Relaxed structures: Ir(001) on In2O3(01−12) (corundum structure)

The metal film is strained to fit the substrate, and the learned potential PET-MAD placed it. DFT then relaxed the substrate's upper half and the film's two nearest planes, with the rest of the film rigid.

The interface (24 In, 36 Ir and 36 O atoms), relaxed in r2SCAN+rVV10:
96
Lattice="5.4973 5.7782 0 -5.4973 5.7782 0 0 0 29.2108" pbc="T T F"
O 0.818 1.825 5.5
O -3.57 4.714 5.5
O 1.928 4.714 5.5
O 0.818 7.603 5.5
In 0.12 3.78 5.866
In -2.872 6.669 5.866
In 2.625 6.669 5.866
In 0.12 9.558 5.866
O -1.636 2.499 6.536
O -1.116 5.388 6.536
O 4.381 5.388 6.536
O -1.636 8.277 6.536
In -0.019 1.202 7.462
In -2.733 4.092 7.462
In 2.764 4.092 7.462
In -0.019 6.981 7.462
O 0.821 3.287 7.88
O -3.573 6.176 7.88
O 1.924 6.177 7.88
O 0.821 9.066 7.88
O -0.824 1.434 9.427
O -1.926 4.324 9.427
O 3.571 4.324 9.427
O -0.824 7.213 9.427
In 0 3.504 9.801
In -2.75 6.393 9.801
In 2.747 6.393 9.801
In 0 9.283 9.801
O 1.629 2.204 10.639
O -4.378 5.093 10.639
O 1.12 5.093 10.639
O 1.629 7.982 10.639
In -0.023 0.896 11.455
In -2.751 3.798 11.49
In 2.758 3.788 11.463
In 0.021 6.685 11.502
O -0.837 2.963 11.789
O 3.554 5.847 11.817
O -1.92 5.87 11.793
O -0.798 8.743 11.8
O 0.767 1.128 13.418
O 1.963 3.971 13.429
O -3.542 4.073 13.507
O 0.868 6.976 13.534
In 0.019 3.184 13.708
In -2.778 6.191 13.691
In 0.04 9.051 13.713
In 2.759 6.054 13.791
O -1.106 4.845 14.409
O -1.507 7.716 14.491
O -1.666 1.932 14.572
O 4.383 4.792 14.568
In -0.094 0.626 15.538
In 2.807 3.373 15.485
In -2.53 3.675 15.511
In -0.072 6.325 15.468
O 0.711 2.703 15.768
O 1.889 5.34 15.803
O -3.463 5.963 15.784
O 0.899 9.197 16.3
Ir 0.243 2.731 17.78
Ir 2.048 4.73 17.826
Ir -3.376 6.462 17.785
Ir 0.157 10.374 17.826
Ir 3.91 6.567 17.921
Ir -1.651 8.445 17.936
Ir 2.043 8.385 17.864
Ir -1.586 4.591 17.954
Ir 0.174 6.547 18.029
Ir 0.24 0.737 19.736
Ir -1.588 2.685 19.746
Ir 2.029 2.672 19.751
Ir -3.457 4.601 19.792
Ir 0.251 4.581 19.802
Ir 3.872 4.608 19.751
Ir -1.658 6.521 19.806
Ir 2.053 6.57 19.812
Ir 0.201 8.471 19.823
Ir 0.217 2.682 21.753
Ir -1.616 4.608 21.753
Ir 2.049 4.608 21.753
Ir -3.448 6.534 21.753
Ir 0.217 6.534 21.753
Ir 3.881 6.534 21.753
Ir -1.616 8.46 21.753
Ir 2.049 8.46 21.753
Ir 0.217 10.386 21.753
Ir 0.217 0.756 23.671
Ir -1.616 2.682 23.671
Ir 2.049 2.682 23.671
Ir -3.448 4.608 23.671
Ir 0.217 4.608 23.671
Ir 3.881 4.608 23.671
Ir -1.616 6.534 23.671
Ir 2.049 6.534 23.671
Ir 0.217 8.46 23.671

The substrate's slab alone (24 In and 36 O atoms), relaxed in r2SCAN+rVV10:
60
Lattice="5.4973 5.7782 0 -5.4973 5.7782 0 0 0 29.2108" pbc="T T F"
O 0.818 1.825 5.5
O -3.57 4.714 5.5
O 1.928 4.714 5.5
O 0.818 7.603 5.5
In 0.12 3.78 5.866
In -2.872 6.669 5.866
In 2.625 6.669 5.866
In 0.12 9.558 5.866
O -1.636 2.499 6.536
O -1.116 5.388 6.536
O 4.381 5.388 6.536
O -1.636 8.277 6.536
In -0.019 1.202 7.462
In -2.733 4.092 7.462
In 2.764 4.092 7.462
In -0.019 6.981 7.462
O 0.821 3.287 7.88
O -3.573 6.176 7.88
O 1.924 6.177 7.88
O 0.821 9.066 7.88
O -0.824 1.434 9.427
O -1.926 4.324 9.427
O 3.571 4.324 9.427
O -0.824 7.213 9.427
In 0 3.504 9.801
In -2.75 6.393 9.801
In 2.747 6.393 9.801
In 0 9.283 9.801
O 1.629 2.204 10.639
O -4.378 5.093 10.639
O 1.12 5.093 10.639
O 1.629 7.982 10.639
In -0.001 0.904 11.472
In -2.75 3.793 11.472
In 2.748 3.793 11.472
In -0.001 6.682 11.472
O -0.824 2.974 11.845
O -1.927 5.863 11.845
O 3.571 5.863 11.845
O -0.824 8.752 11.845
O 0.82 1.12 13.392
O -3.573 4.009 13.392
O 1.925 4.009 13.392
O 0.82 6.898 13.392
In -0.019 3.205 13.81
In -2.734 6.094 13.81
In 2.763 6.094 13.81
In -0.019 8.983 13.81
O -1.636 1.908 14.735
O -1.117 4.797 14.735
O 4.38 4.797 14.735
O -1.636 7.686 14.735
In 0.119 0.627 15.405
In -2.873 3.516 15.405
In 2.625 3.516 15.405
In 0.119 6.405 15.405
O 0.817 2.584 15.771
O -3.57 5.473 15.771
O 1.927 5.473 15.771
O 0.817 8.362 15.771

The strained film alone (36 Ir atoms), relaxed in r2SCAN+rVV10:
36
Lattice="5.4973 5.7782 0 -5.4973 5.7782 0 0 0 29.2108" pbc="T T F"
Ir 0.128 1.835 18.062
Ir -1.705 3.761 18.062
Ir 1.96 3.761 18.062
Ir -3.537 5.687 18.062
Ir 0.128 5.687 18.062
Ir 3.793 5.687 18.062
Ir -1.705 7.613 18.062
Ir 1.96 7.613 18.062
Ir 0.128 9.539 18.062
Ir -1.704 1.835 19.923
Ir -3.536 3.761 19.923
Ir 0.129 3.761 19.923
Ir -5.369 5.688 19.923
Ir -1.704 5.688 19.923
Ir 1.961 5.688 19.923
Ir -3.536 7.614 19.923
Ir 0.129 7.614 19.923
Ir -1.704 9.54 19.923
Ir 0.129 1.836 21.895
Ir -1.704 3.763 21.895
Ir 1.961 3.763 21.895
Ir -3.536 5.689 21.895
Ir 0.129 5.689 21.895
Ir 3.794 5.689 21.895
Ir -1.704 7.615 21.895
Ir 1.961 7.615 21.895
Ir 0.129 9.541 21.895
Ir -1.704 1.836 23.812
Ir -3.536 3.762 23.812
Ir 0.129 3.762 23.812
Ir -5.368 5.689 23.812
Ir -1.704 5.689 23.812
Ir 1.961 5.689 23.812
Ir -3.536 7.615 23.812
Ir 0.129 7.615 23.812
Ir -1.704 9.541 23.812
